Relaxed point defects in TaAsMg4Cu6O12 (C2/m)

Each is one defect in a periodic cell, named by the atoms that it adds and removes. Nearby atoms may have rearranged, and its site needn't be the most stable one. Unless it was free, the lattice is the bulk crystal's, which may come from another functional.

Ta in place of one O atom (As4Cu24Mg16O47Ta5, charge -3), loosely relaxed in r2SCAN:
96
Lattice="-1.5629 0 10.3952 -0.7814 9.1219 5.1976 -11.5295 0 0.0268" pbc="T T T"
O -10.719 1.534 0.999
Cu -8.915 1.532 1.461
O -1.313 0.055 1.6
O -7.077 1.484 1.569
Mg -0.435 1.669 2.587
Mg -6.092 2.928 2.555
O -11.069 3.314 3.487
O -11.107 6.019 3.516
O -5.191 1.5 3.599
O -5.284 4.541 3.579
Cu -3.453 4.595 3.71
Cu -9.766 0.612 3.797
Cu -9.241 3.121 3.752
Cu -9.306 5.952 3.921
Cu -3.405 1.494 3.95
O -1.632 4.615 3.953
O -7.434 3.038 4.149
O -1.575 1.532 4.216
O -7.487 5.948 4.205
Mg -6.517 1.474 5.108
Ta -6.5 4.502 5.145
Mg -12.298 3.141 5.168
Mg -0.792 6.089 5.161
Mg -6.584 7.587 5.162
Ta -12.012 0.125 5.266
O -5.586 3.067 6.141
O -11.344 4.594 6.084
O -5.596 5.986 6.088
O -11.433 7.714 6.203
O -11.419 1.636 6.316
Cu -3.782 0.025 6.371
Cu -9.579 1.376 6.4
Cu -9.573 4.586 6.377
Cu -3.8 6.073 6.428
O -5.77 9.089 6.366
Cu -3.789 3.175 6.502
Cu -9.614 7.565 6.478
O -1.978 0.044 6.704
O -7.77 1.575 6.653
O -7.766 4.526 6.678
Cu -3.943 9.114 6.699
O -1.974 3.255 6.837
O -2.018 6.069 6.761
O -7.814 7.506 6.758
Mg -6.935 2.977 7.733
Mg -6.818 6.045 7.736
As -7.006 9.068 7.722
Mg -1.244 1.586 7.812
As -12.591 4.558 7.794
Mg -1.192 7.583 7.76
Cu -9.923 5.621 8.635
O -6.136 1.289 8.667
O -5.884 7.499 8.732
O -6.008 4.438 8.828
O -11.942 0.037 8.925
O -11.822 2.963 8.901
Cu -4.329 1.404 9.016
Cu -4.196 4.53 9.033
Cu -10.034 2.998 9.119
O -11.473 6.647 9.148
Cu -4.113 7.711 9.068
O -8.215 3.036 9.34
O -2.402 4.637 9.293
O -8.15 5.912 9.296
O -2.563 1.532 9.431
O -2.295 7.821 9.415
Cu -10.244 0.276 9.621
O -8.876 8.643 9.846
Mg -7.171 7.557 10.205
Ta -1.665 0.048 10.41
Mg -7.401 1.427 10.362
Mg -1.589 3.139 10.377
Ta -7.315 4.484 10.351
Mg -1.648 6.131 10.388
Ta -10.395 7.609 10.453
O -6.387 2.994 11.295
O -6.532 6.039 11.373
O -6.419 9.082 11.37
O -12.168 7.578 11.505
O -12.282 4.648 11.58
Cu -4.62 3.167 11.695
Cu -10.447 4.419 11.793
O -8.593 4.38 11.843
Cu -4.713 6 11.763
O -9.459 6.873 11.944
O -2.823 3.274 12.027
O -2.872 5.992 12.034
As -7.644 9.121 12.8
Mg -7.847 6.035 12.942
As -1.971 4.649 12.954
Mg -2.006 7.631 12.978
Cu -9.954 8.245 13.147
O -6.89 7.598 13.924
Cu -5.103 7.548 14.274
O -3.301 7.676 14.608
O -9.224 9.088 14.756

Ta in place of one O atom (As4Cu24Mg16O47Ta5, charge +4, atomic moments summing to 0.8 μB), loosely relaxed in r2SCAN:
96
Lattice="-1.5629 0 10.3952 -0.7814 9.1219 5.1976 -11.5295 0 0.0268" pbc="T T T"
O -10.575 1.465 0.979
O -4.813 0.06 1.123
Cu -8.765 1.478 1.253
Cu -2.99 0.026 1.42
O -6.95 1.465 1.536
Mg -6.197 3.133 2.414
As -5.972 0.083 2.489
Mg -11.833 1.564 2.642
As -11.869 4.547 2.621
O -10.958 3.196 3.561
O -5.231 4.524 3.62
O -11.017 5.911 3.56
Cu -9.118 3.169 3.729
O -10.869 0.027 3.835
Cu -3.377 4.429 3.756
Cu -9.203 5.955 3.838
O -1.543 4.521 4.003
O -1.657 1.484 4.231
O -7.289 2.89 4.166
O -7.391 5.994 4.208
Cu -3.643 1.512 4.254
O -7.706 0.094 4.451
Ta -6.283 1.372 4.965
Mg -12.207 3.062 5.219
Ta -6.397 4.66 5.2
Mg -12.264 6.02 5.209
Mg -6.472 7.686 5.161
Mg -9.442 0.576 5.407
O -5.639 2.954 6.124
O -11.205 1.404 6.17
O -5.556 6.082 6.161
O -11.325 7.626 6.152
O -5.738 0.032 6.332
Cu -9.491 7.675 6.308
O -11.415 4.538 6.43
Cu -3.865 0.094 6.516
Cu -3.777 3.056 6.464
Cu -9.591 4.543 6.632
O -7.751 4.549 6.623
Cu -3.761 5.948 6.565
O -2.032 0.023 6.74
O -7.868 1.352 6.783
O -1.955 3.164 6.836
O -1.956 5.9 6.844
O -7.697 7.842 6.834
O -1.954 9.103 6.797
Cu -9.772 2.044 7.355
As -6.994 0.003 7.822
Mg -12.651 1.555 7.833
Mg -6.955 3.01 7.755
As -12.651 4.547 7.817
Mg -6.909 6.167 7.779
Mg -12.602 7.533 7.817
Cu -9.884 8.835 8.274
O -6.084 1.373 8.642
O -11.797 3.194 8.784
O -5.992 4.567 8.763
O -11.8 5.911 8.761
O -6.068 7.761 8.775
Cu -4.155 4.533 8.905
Cu -9.987 -0.001 9.02
Cu -4.247 1.408 8.969
Cu -9.986 5.988 8.994
Cu -4.247 7.745 9.072
O -8.15 0.026 9.213
O -2.342 4.546 9.176
Cu -10.021 3.306 9.278
O -2.462 1.475 9.411
O -8.183 3.139 9.402
O -8.188 6.037 9.353
O -2.428 7.627 9.383
Mg -7.276 1.549 10.329
Ta -7.178 4.605 10.333
Mg -13.072 3.072 10.426
Mg -13.048 6.023 10.419
Mg -7.414 7.575 10.375
Ta -1.638 9.107 10.37
O -6.361 3.105 11.342
O -6.372 6.102 11.345
O -12.164 7.647 11.399
O -12.22 4.553 11.607
Cu -4.567 3.168 11.758
Cu -10.392 4.615 11.769
O -8.555 4.657 11.834
Cu -4.577 5.966 11.753
Cu -10.432 7.453 11.964
O -2.751 3.179 12.069
O -2.766 5.904 12.053
O -8.592 7.757 12.084
Mg -7.65 6.135 12.954
Mg -13.451 7.539 13.024
O -6.84 7.798 13.888
O -12.583 9.116 14.085
Cu -5.009 7.757 14.187
O -3.231 7.624 14.614
Ta -2.349 9.118 15.578

Ta in place of one O atom (As4Cu24Mg16O47Ta5, charge +6, atomic moments summing to 0.6 μB), loosely relaxed in r2SCAN:
96
Lattice="-1.5629 0 10.3952 -0.7814 9.1219 5.1976 -11.5295 0 0.0268" pbc="T T T"
O -10.641 1.526 0.994
Cu -8.871 1.347 1.434
O -1.202 0.003 1.637
O -7.038 1.27 1.697
Mg -0.513 1.721 2.469
Mg -6.228 2.944 2.64
O -11.099 3.246 3.492
O -5.42 1.226 3.595
O -11.065 5.962 3.565
O -5.293 4.503 3.67
Cu -3.454 4.572 3.7
Cu -9.531 0.723 3.846
Cu -9.292 3.181 3.82
Cu -3.537 1.286 3.866
O -1.624 4.611 3.924
Cu -9.291 5.888 4.033
O -1.665 1.436 4.131
O -7.516 3.039 4.233
O -7.48 5.993 4.249
Mg -0.823 3.085 5.069
Mg -6.702 1.439 5.222
Ta -6.508 4.522 5.209
Mg -0.801 6.059 5.162
Mg -6.555 7.584 5.155
Ta -0.93 0.047 5.27
O -11.465 1.511 6.157
O -5.729 3.005 6.195
O -5.634 6.015 6.175
O -11.392 7.652 6.16
O -5.66 9.106 6.316
O -5.805 0.012 6.405
Cu -9.676 4.376 6.422
O -11.536 4.518 6.358
Cu -9.679 1.438 6.535
Cu -9.595 7.705 6.516
Cu -3.946 3.017 6.552
Cu -3.839 5.997 6.621
Cu -3.819 9.089 6.628
Cu -3.958 0.027 6.678
O -7.868 4.554 6.729
O -2.107 3.083 6.763
O -7.883 1.337 6.9
O -1.973 5.891 6.871
O -7.78 7.744 6.885
As -1.31 4.384 7.621
As -6.804 9.07 7.656
As -6.969 0.047 7.83
Mg -6.985 3.014 7.813
Mg -6.928 6.103 7.779
Mg -12.624 7.504 7.761
Mg -12.691 1.541 7.857
Cu -9.837 5.559 8.395
O -6.122 1.365 8.744
O -11.855 3.246 8.684
O -6.063 7.753 8.707
O -11.846 0.008 8.896
Cu -10.028 3.142 8.943
O -6.09 4.631 8.903
Cu -4.163 7.687 8.949
Cu -4.285 1.426 9.027
Cu -4.206 4.718 8.98
Cu -10.03 0.074 9.1
O -2.29 4.659 9.119
O -11.297 6.608 9.073
O -2.477 1.523 9.415
O -8.265 3.119 9.434
O -2.296 7.671 9.354
O -8.674 8.853 9.526
O -8.392 6.207 9.621
Ta -9.917 7.508 10.174
Ta -1.614 0.029 10.408
Mg -7.371 1.472 10.372
Mg -13.062 3.14 10.391
Mg -12.962 6.104 10.382
Ta -7.275 4.498 10.479
Mg -7.029 7.606 10.451
O -11.855 7.845 11.216
O -6.461 3.023 11.414
O -6.403 6.01 11.425
O -12.235 4.635 11.581
Cu -4.649 3.22 11.723
Cu -4.58 6.008 11.729
O -2.826 3.33 11.95
O -8.619 4.532 11.932
Cu -10.432 4.647 11.864
O -8.775 7.646 11.929
O -2.739 6.04 11.986
O -2.867 9.071 11.951
Cu -10.592 7.418 12.666
As -1.961 4.64 12.929
Mg -7.761 6.078 13.001
Mg -2.038 7.563 13.099
O -6.946 7.748 13.856
Cu -5.111 7.719 14.198
O -8.984 9.092 14.407
O -3.321 7.674 14.659

Ta in place of one O atom (As4Cu24Mg16O47Ta5, charge -2, atomic moments summing to 0.7 μB), loosely relaxed in r2SCAN:
96
Lattice="-1.5629 0 10.3952 -0.7814 9.1219 5.1976 -11.5295 0 0.0268" pbc="T T T"
O -10.719 1.523 1.02
Cu -8.916 1.534 1.441
O -1.315 0.055 1.616
O -7.091 1.477 1.566
Mg -0.465 1.692 2.557
Mg -6.103 2.917 2.557
O -11.07 3.299 3.483
O -11.093 6.021 3.515
O -5.208 1.486 3.6
O -5.276 4.526 3.583
Cu -3.445 4.592 3.703
Cu -9.242 3.144 3.756
Cu -9.803 0.651 3.867
Cu -3.425 1.503 3.913
O -1.621 4.621 3.943
Cu -9.299 5.946 3.932
O -1.596 1.541 4.21
O -7.444 3.038 4.155
O -7.479 5.939 4.196
Mg -6.527 1.477 5.114
Mg -12.285 3.162 5.17
Ta -6.486 4.499 5.15
Mg -0.782 6.09 5.161
Mg -6.579 7.58 5.164
Ta -12.132 0.145 5.252
O -5.582 3.055 6.143
O -11.331 4.6 6.085
O -5.595 5.984 6.09
O -11.433 7.722 6.201
O -11.423 1.619 6.301
Cu -3.824 0.007 6.394
Cu -9.562 4.582 6.388
Cu -3.8 6.068 6.43
O -5.776 9.084 6.367
Cu -9.591 1.471 6.46
Cu -3.787 3.179 6.505
Cu -9.613 7.555 6.455
O -2.005 0.044 6.703
O -7.785 1.574 6.663
O -7.759 4.521 6.68
Cu -3.948 9.106 6.698
O -1.968 3.251 6.833
O -2.017 6.06 6.754
O -7.819 7.496 6.752
Mg -6.929 2.974 7.737
Mg -6.826 6.039 7.738
Mg -1.189 7.566 7.747
As -7.015 9.054 7.72
Mg -1.238 1.598 7.826
As -12.594 4.561 7.794
Cu -9.903 5.634 8.647
O -6.138 1.28 8.669
O -5.894 7.5 8.726
O -6.001 4.44 8.829
O -11.953 0.047 8.927
O -11.812 2.966 8.904
Cu -4.333 1.402 9.024
Cu -4.189 4.54 9.033
Cu -4.122 7.681 9.043
Cu -10.024 3.004 9.112
O -11.457 6.645 9.15
O -8.209 3.041 9.343
O -2.393 4.638 9.29
O -8.15 5.921 9.32
O -2.563 1.538 9.44
O -2.303 7.8 9.402
Cu -10.24 0.279 9.573
O -8.9 8.656 9.836
Mg -7.165 7.55 10.21
Ta -1.685 0.044 10.41
Mg -7.408 1.42 10.363
Mg -1.574 3.142 10.378
Ta -7.291 4.474 10.361
Mg -1.629 6.123 10.385
Ta -10.385 7.614 10.444
O -6.383 2.979 11.301
O -6.509 6.033 11.375
O -6.448 9.076 11.373
O -12.142 7.663 11.486
O -12.265 4.655 11.584
Cu -4.619 3.181 11.696
Cu -10.43 4.41 11.792
O -8.58 4.373 11.844
Cu -4.686 6.015 11.754
O -9.447 6.842 11.901
O -2.819 3.297 12.016
O -2.842 6.015 12.029
As -7.658 9.112 12.814
Mg -7.824 6.018 12.943
As -1.96 4.659 12.951
Mg -1.989 7.636 12.993
Cu -9.934 8.155 13.173
O -6.89 7.598 13.919
Cu -5.104 7.547 14.271
O -3.3 7.674 14.608
O -9.227 9.078 14.746

Ta in place of one Cu atom (As4Cu23Mg16O48Ta5, charge +4), loosely relaxed in r2SCAN:
96
Lattice="-1.5629 0 10.3952 -0.7814 9.1219 5.1976 -11.5295 0 0.0268" pbc="T T T"
Ta -11.533 0.055 0.066
O -10.61 1.56 1.025
Cu -8.817 1.361 1.316
O -7.001 1.23 1.621
O -1.186 0.056 1.659
Mg -6.191 2.883 2.511
Mg -11.86 1.685 2.64
O -5.231 1.279 3.41
Cu -3.36 1.411 3.637
O -11.117 3.329 3.59
O -5.371 4.359 3.641
O -11.103 5.99 3.583
Cu -9.304 3.448 3.702
Cu -3.505 4.462 3.747
Cu -9.285 6.001 3.834
O -1.678 4.635 3.997
O -10.498 0.444 4.087
O -1.591 1.505 4.205
O -7.64 2.712 4.198
O -7.483 5.902 4.193
Ta -8.802 1.128 4.685
Mg -6.597 7.557 5.148
Mg -5.964 1.351 5.219
Mg -0.854 3.167 5.22
Ta -6.488 4.554 5.244
Mg -0.808 6.085 5.212
Ta -12.288 0.1 5.337
O -5.667 3.001 6.17
O -5.667 5.99 6.168
O -11.403 7.678 6.234
O -11.493 1.62 6.341
O -5.657 9.027 6.273
O -11.527 4.605 6.44
O -7.971 1.265 6.515
Cu -9.602 7.691 6.529
Cu -3.877 3.209 6.61
Cu -9.707 4.518 6.635
O -7.868 4.457 6.637
Cu -3.863 5.984 6.59
Cu -3.803 9.092 6.603
O -2.043 0.045 6.749
O -7.777 7.698 6.849
O -2.075 3.254 6.894
O -2.054 5.953 6.863
Cu -9.785 1.644 7.011
As -6.806 9.032 7.649
Mg -6.992 2.926 7.733
As -1.204 4.604 7.823
Mg -6.993 6.055 7.803
Mg -1.189 7.522 7.758
Mg -1.264 1.644 7.874
O -6.149 1.256 8.571
O -6.068 7.74 8.709
O -11.89 3.252 8.812
O -6.088 4.482 8.798
O -11.86 5.962 8.775
O -11.827 0.061 8.932
Cu -4.304 1.374 8.958
Cu -4.247 4.559 8.951
Cu -10.046 5.912 9.048
Cu -4.185 7.766 8.98
Cu -10.07 3.148 9.051
O -2.425 4.636 9.216
O -8.259 2.976 9.341
O -8.221 9.098 9.312
O -8.245 5.973 9.394
O -2.346 7.795 9.398
O -2.535 1.51 9.483
Mg -7.324 1.407 10.303
Ta -7.33 4.46 10.349
Mg -1.615 3.153 10.423
Mg -1.575 6.113 10.4
Mg -7.322 7.503 10.37
O -6.439 2.972 11.303
O -6.449 5.925 11.353
O -12.166 7.704 11.422
O -12.309 4.638 11.634
O -6.489 8.942 11.595
Cu -4.655 3.119 11.775
Cu -10.48 4.585 11.781
Cu -4.655 5.975 11.759
Cu -10.398 7.62 11.811
O -8.649 4.433 11.868
Cu -4.651 8.967 11.898
O -8.576 7.648 12.032
O -2.842 3.269 12.073
O -2.842 6.017 12.055
As -2.024 4.654 12.993
Mg -7.753 5.958 12.95
Mg -1.96 7.609 13.038
As -7.674 8.905 12.998
O -6.872 7.602 13.935
Cu -10.788 9.09 14.197
Cu -5.041 7.646 14.263
O -8.948 9.032 14.317
O -3.262 7.706 14.665

Ta in place of one Cu atom (As4Cu23Mg16O48Ta5, charge +3, atomic moments summing to 0.9 μB), loosely relaxed in r2SCAN:
96
Lattice="-1.5629 0 10.3952 -0.7814 9.1219 5.1976 -11.5295 0 0.0268" pbc="T T T"
Ta -11.531 0.06 0.078
O -10.625 1.571 1.025
Cu -8.814 1.439 1.244
O -7.014 1.326 1.496
O -1.185 0.06 1.67
Mg -6.168 2.87 2.484
Mg -11.857 1.689 2.651
O -5.181 1.356 3.414
O -11.109 3.339 3.589
O -5.369 4.362 3.625
O -11.108 6 3.587
Cu -3.356 1.474 3.682
Cu -9.284 3.448 3.656
Cu -3.504 4.449 3.745
Cu -9.286 6.012 3.835
O -1.676 4.637 4.003
O -10.533 0.449 4.12
O -1.579 1.516 4.218
O -7.637 2.714 4.242
O -7.481 5.882 4.159
Ta -8.855 1.164 4.794
Mg -6.572 7.527 5.124
Mg -5.977 1.34 5.174
Mg -0.844 3.171 5.227
Ta -6.517 4.514 5.214
Mg -0.816 6.091 5.213
Ta -12.272 0.105 5.335
O -5.653 5.936 6.128
O -5.664 2.983 6.16
O -11.411 7.679 6.236
O -5.648 9.013 6.242
O -11.491 1.63 6.363
O -11.53 4.611 6.445
Cu -9.594 7.617 6.449
O -7.988 1.301 6.624
Cu -3.879 3.188 6.613
O -7.872 4.443 6.633
Cu -9.707 4.531 6.642
Cu -3.861 5.963 6.569
Cu -3.807 9.096 6.612
O -7.784 7.584 6.723
O -2.039 0.054 6.755
O -2.075 3.259 6.9
O -2.054 5.96 6.867
Cu -9.812 1.632 7.117
As -6.826 9.011 7.607
Mg -6.989 2.916 7.725
As -1.208 4.61 7.827
Mg -6.97 6.049 7.776
Mg -1.189 7.528 7.764
Mg -1.273 1.644 7.878
O -6.141 1.253 8.582
O -6.022 7.644 8.726
O -11.898 3.259 8.82
O -6.085 4.468 8.783
O -11.858 5.967 8.778
O -11.828 0.062 8.942
Cu -4.249 4.566 8.949
Cu -4.304 1.372 8.965
Cu -10.04 5.914 9.033
Cu -4.177 7.709 9.012
Cu -10.078 3.172 9.088
O -2.425 4.646 9.221
O -8.261 2.987 9.324
O -8.242 5.972 9.375
O -2.334 7.799 9.408
O -2.536 1.513 9.485
O -8.363 9.078 9.524
Mg -7.324 1.407 10.291
Ta -7.331 4.463 10.33
Mg -1.624 3.158 10.426
Mg -1.567 6.121 10.408
Mg -7.307 7.501 10.356
O -6.419 2.987 11.272
O -6.445 5.922 11.346
O -12.165 7.705 11.442
O -12.307 4.644 11.633
O -6.492 8.958 11.593
Cu -4.652 5.976 11.75
Cu -4.647 3.133 11.76
Cu -10.473 4.582 11.761
Cu -10.396 7.624 11.845
O -8.643 4.442 11.855
Cu -4.651 8.988 11.893
O -8.571 7.643 12.039
O -2.837 3.274 12.078
O -2.838 6.02 12.058
Mg -7.74 5.955 12.94
As -2.02 4.659 12.999
Mg -1.968 7.619 13.041
As -7.68 8.913 12.992
O -6.862 7.602 13.916
Cu -10.786 9.053 14.229
Cu -5.039 7.654 14.258
O -8.941 9.018 14.317
O -3.263 7.712 14.668

Ta in place of one Mg atom (As4Cu24Mg15O48Ta5, charge +3), loosely relaxed in r2SCAN:
96
Lattice="-1.5629 0 10.3952 -0.7814 9.1219 5.1976 -11.5295 0 0.0268" pbc="T T T"
O -10.623 1.505 0.994
Cu -3.115 0.094 1.422
Cu -8.806 1.418 1.417
O -1.245 0.17 1.599
O -6.993 1.368 1.682
Mg -6.123 3.002 2.614
Ta -11.64 1.519 2.662
O -5.278 1.352 3.547
O -11.009 3.158 3.583
O -11.055 5.92 3.562
O -5.24 4.567 3.68
Cu -9.164 0.03 3.803
Cu -3.456 1.411 3.767
Cu -9.174 3.064 3.843
Cu -3.413 4.543 3.753
Cu -9.22 5.979 3.821
O -7.348 0.009 4.019
O -1.564 4.529 3.98
O -1.601 1.499 4.071
O -7.403 3.068 4.233
O -7.448 6.022 4.235
Mg -6.532 1.482 5.217
Ta -6.504 4.564 5.224
Mg -12.27 6.016 5.247
Mg -6.576 7.639 5.206
Mg -12.313 3.101 5.28
O -11.454 1.436 6.149
O -5.633 3.064 6.203
O -5.638 6.063 6.193
O -11.459 7.729 6.19
O -11.475 4.558 6.42
O -5.723 9.117 6.39
Cu -9.636 1.403 6.552
Cu -3.851 3.144 6.588
Cu -3.85 5.973 6.569
Cu -9.639 7.748 6.599
Cu -3.958 0.016 6.683
Cu -9.642 4.556 6.666
O -7.817 4.557 6.726
O -2.119 0.001 6.805
O -2.017 5.921 6.831
O -7.822 1.362 6.865
O -2.023 3.193 6.86
O -7.813 7.773 6.873
Mg -12.671 1.608 7.843
Mg -6.951 2.993 7.805
As -12.699 4.565 7.818
Mg -6.95 6.125 7.806
Mg -12.692 7.498 7.815
As -6.925 9.118 7.805
O -6.107 1.351 8.743
O -6.079 7.76 8.739
O -11.842 3.21 8.765
O -11.837 5.924 8.753
O -11.859 0 8.918
O -6.051 4.561 8.874
Cu -4.227 4.576 8.946
O -11.799 9.114 8.886
Cu -10.005 0.008 8.983
Cu -10.015 3.153 9.043
Cu -10.011 5.971 9.038
Cu -4.26 7.737 8.986
Cu -4.297 1.393 9.071
O -8.184 0.001 9.213
O -2.392 4.583 9.187
O -2.48 1.523 9.431
O -8.232 3.075 9.434
O -8.229 6.045 9.429
O -2.453 7.65 9.358
Mg -1.584 3.121 10.332
Mg -7.336 1.481 10.401
Ta -7.321 4.557 10.404
Mg -13.075 6.037 10.383
Mg -7.335 7.634 10.408
Ta -1.74 9.079 10.493
O -6.396 3.076 11.38
O -6.436 6.049 11.392
O -12.226 7.673 11.37
O -12.285 4.542 11.631
O -6.542 9.116 11.604
Cu -4.611 3.064 11.795
Cu -4.655 5.964 11.765
Cu -10.414 7.713 11.776
Cu -10.433 4.549 11.858
O -8.606 4.543 11.936
O -2.818 5.919 12.022
O -2.754 3.098 12.122
O -8.604 7.755 12.064
As -1.969 4.642 12.973
Mg -7.737 6.118 13.002
Mg -13.448 7.525 13.018
As -7.76 9.12 13.002
O -6.906 7.761 13.942
Cu -5.099 7.697 14.222
O -3.288 7.55 14.573
Ta -2.492 9.041 15.449

Ta in place of one Mg atom (As4Cu24Mg15O48Ta5, charge +2, atomic moments summing to 0.9 μB), loosely relaxed in r2SCAN:
96
Lattice="-1.5629 0 10.3952 -0.7814 9.1219 5.1976 -11.5295 0 0.0268" pbc="T T T"
O -10.604 1.481 1.023
Cu -3.113 0.018 1.429
Cu -8.787 1.392 1.403
O -1.248 0.028 1.578
O -6.985 1.357 1.676
Ta -11.755 1.592 2.621
Mg -6.131 2.995 2.613
O -5.284 1.344 3.549
O -11.054 6.047 3.592
O -10.972 2.961 3.692
O -5.255 4.567 3.673
Cu -9.185 0.002 3.785
Cu -3.469 1.389 3.768
Cu -3.435 4.581 3.823
Cu -9.222 6.045 3.849
Cu -9.159 2.967 3.913
O -7.362 -0.001 4.014
O -1.64 1.487 4.103
O -1.618 4.597 4.09
O -7.384 3.061 4.237
O -7.442 6.026 4.239
Mg -6.526 1.473 5.216
Ta -6.509 4.56 5.221
Mg -6.563 7.636 5.209
Mg -12.316 3.112 5.271
Mg -12.28 6.037 5.271
O -11.443 1.456 6.172
O -5.631 3.066 6.206
O -5.638 6.054 6.194
O -11.428 7.696 6.179
O -11.472 4.566 6.429
O -5.72 9.109 6.395
Cu -9.625 1.413 6.546
Cu -3.846 3.155 6.588
Cu -3.849 5.972 6.573
Cu -9.623 7.728 6.589
Cu -3.944 0.014 6.672
Cu -9.642 4.561 6.666
O -7.814 4.554 6.728
O -2.099 0.036 6.757
O -7.811 1.359 6.864
O -2.022 3.203 6.862
O -2.023 5.928 6.851
O -7.801 7.762 6.871
Mg -12.676 1.616 7.834
Mg -6.945 2.99 7.807
As -12.699 4.571 7.82
Mg -6.945 6.12 7.807
Mg -12.691 7.516 7.813
As -6.927 9.112 7.807
O -6.098 1.351 8.746
O -11.839 5.932 8.748
O -6.084 7.753 8.745
O -11.842 3.215 8.763
O -11.843 0.03 8.909
O -6.055 4.559 8.879
Cu -4.227 4.572 8.949
O -11.827 9.112 8.855
Cu -9.993 0.008 8.987
Cu -10.018 3.164 9.047
Cu -10.015 5.975 9.039
Cu -4.267 7.707 9.005
Cu -4.286 1.41 9.071
O -2.395 4.577 9.186
O -2.465 1.503 9.421
O -8.232 3.072 9.425
O -8.23 6.045 9.426
O -2.463 7.655 9.386
Mg -1.572 3.118 10.344
Mg -7.338 1.474 10.399
Ta -7.334 4.557 10.403
Mg -13.082 6.05 10.369
Mg -7.341 7.636 10.407
Ta -1.665 9.091 10.468
O -6.437 3.069 11.375
O -6.44 6.045 11.387
O -12.204 7.674 11.375
O -12.252 4.592 11.531
O -6.532 9.112 11.605
Cu -4.656 2.945 11.707
Cu -10.43 4.567 11.799
Cu -4.655 6.058 11.759
Cu -10.402 7.707 11.786
O -8.605 4.548 11.942
O -2.85 2.85 11.987
O -2.821 6.066 12.006
O -8.594 7.755 12.067
As -1.973 4.79 12.986
Mg -7.735 6.118 13.004
Mg -13.449 7.614 13.015
As -7.748 9.119 13.005
O -6.897 7.759 13.944
Cu -5.091 7.696 14.211
O -8.954 9.118 14.411
O -3.281 7.595 14.578
Ta -2.452 9.054 15.487

As in place of one O atom (As5Cu24Mg16O47Ta4, charge +1, atomic moments summing to 1.7 μB), loosely relaxed in r2SCAN:
96
Lattice="-1.5629 0 10.3952 -0.7814 9.1219 5.1976 -11.5295 0 0.0268" pbc="T T T"
Ta -0.02 0.001 0.032
O -10.578 1.49 1.003
Cu -8.773 1.408 1.416
O -1.268 0.046 1.588
Cu -3.135 0.146 1.603
O -6.939 1.339 1.734
Mg -6.174 3.04 2.55
Mg -11.702 1.529 2.677
As -11.921 4.592 2.652
Cu -2.769 2.403 3.096
O -11.025 3.251 3.573
O -11.106 5.951 3.583
O -5.282 4.546 3.665
Cu -9.186 3.159 3.782
Cu -3.453 4.665 3.814
Cu -9.276 5.985 3.84
As -4.273 1 3.908
O -1.614 4.544 4.033
O -1.466 1.525 4.243
O -7.385 2.966 4.185
O -7.482 5.969 4.235
Ta -6.555 4.498 5.21
Mg -0.806 6.054 5.232
Mg -6.555 7.56 5.198
Ta -12.27 0.022 5.259
Mg -6.702 1.43 5.311
Mg -12.226 3.088 5.293
O -5.681 3.016 6.214
O -5.657 5.964 6.181
O -11.44 7.639 6.233
O -11.411 1.488 6.311
O -5.698 9.015 6.321
Cu -3.934 0.071 6.53
O -11.517 4.589 6.458
Cu -3.877 3.115 6.608
Cu -3.87 5.917 6.572
Cu -9.636 7.693 6.602
O -2.093 0.022 6.716
Cu -9.651 1.372 6.733
Cu -9.691 4.548 6.685
O -7.861 4.478 6.709
O -7.837 1.307 6.943
O -2.051 3.208 6.874
O -2.066 5.931 6.885
O -7.803 7.706 6.859
Mg -1.219 1.564 7.829
Mg -6.964 2.933 7.832
As -1.215 4.566 7.827
Mg -6.999 6.023 7.776
Mg -1.204 7.561 7.831
As -6.901 8.997 7.794
O -6.103 1.302 8.768
O -11.896 3.208 8.786
O -11.908 5.924 8.794
O -6.118 7.503 8.753
O -6.098 4.493 8.866
O -11.749 9.043 8.93
Cu -4.288 1.419 9.047
Cu -10.073 3.126 9.04
Cu -4.264 4.495 8.99
Cu -10.085 5.971 9.043
Cu -9.923 9.013 9.002
Cu -4.318 7.725 9.101
O -2.438 4.558 9.233
O -8.098 9.082 9.246
O -8.281 3.011 9.426
O -8.291 6 9.404
O -2.499 1.49 9.457
O -2.501 7.682 9.454
Mg -7.342 1.42 10.412
Mg -1.571 3.075 10.417
Ta -7.412 4.527 10.37
Mg -1.612 6.062 10.414
Mg -7.351 7.572 10.418
O -6.459 3.05 11.33
Cu -4.617 3.297 11.389
O -6.456 5.979 11.375
O -12.212 7.622 11.446
O -12.323 4.572 11.623
O -6.566 9.071 11.628
Cu -4.665 5.958 11.774
Cu -10.423 7.654 11.837
O -8.652 4.541 11.926
Cu -10.489 4.561 11.85
O -2.849 3.183 12.109
O -2.849 5.926 12.082
O -8.599 7.705 12.084
Mg -7.751 6.079 12.999
Mg -2 7.584 13.01
As -7.746 9.055 13.042
O -6.879 7.688 13.945
O -12.629 9.119 14.12
Cu -5.06 7.664 14.209
Cu -10.789 9.064 14.213
O -8.953 9.045 14.44
O -3.282 7.644 14.644
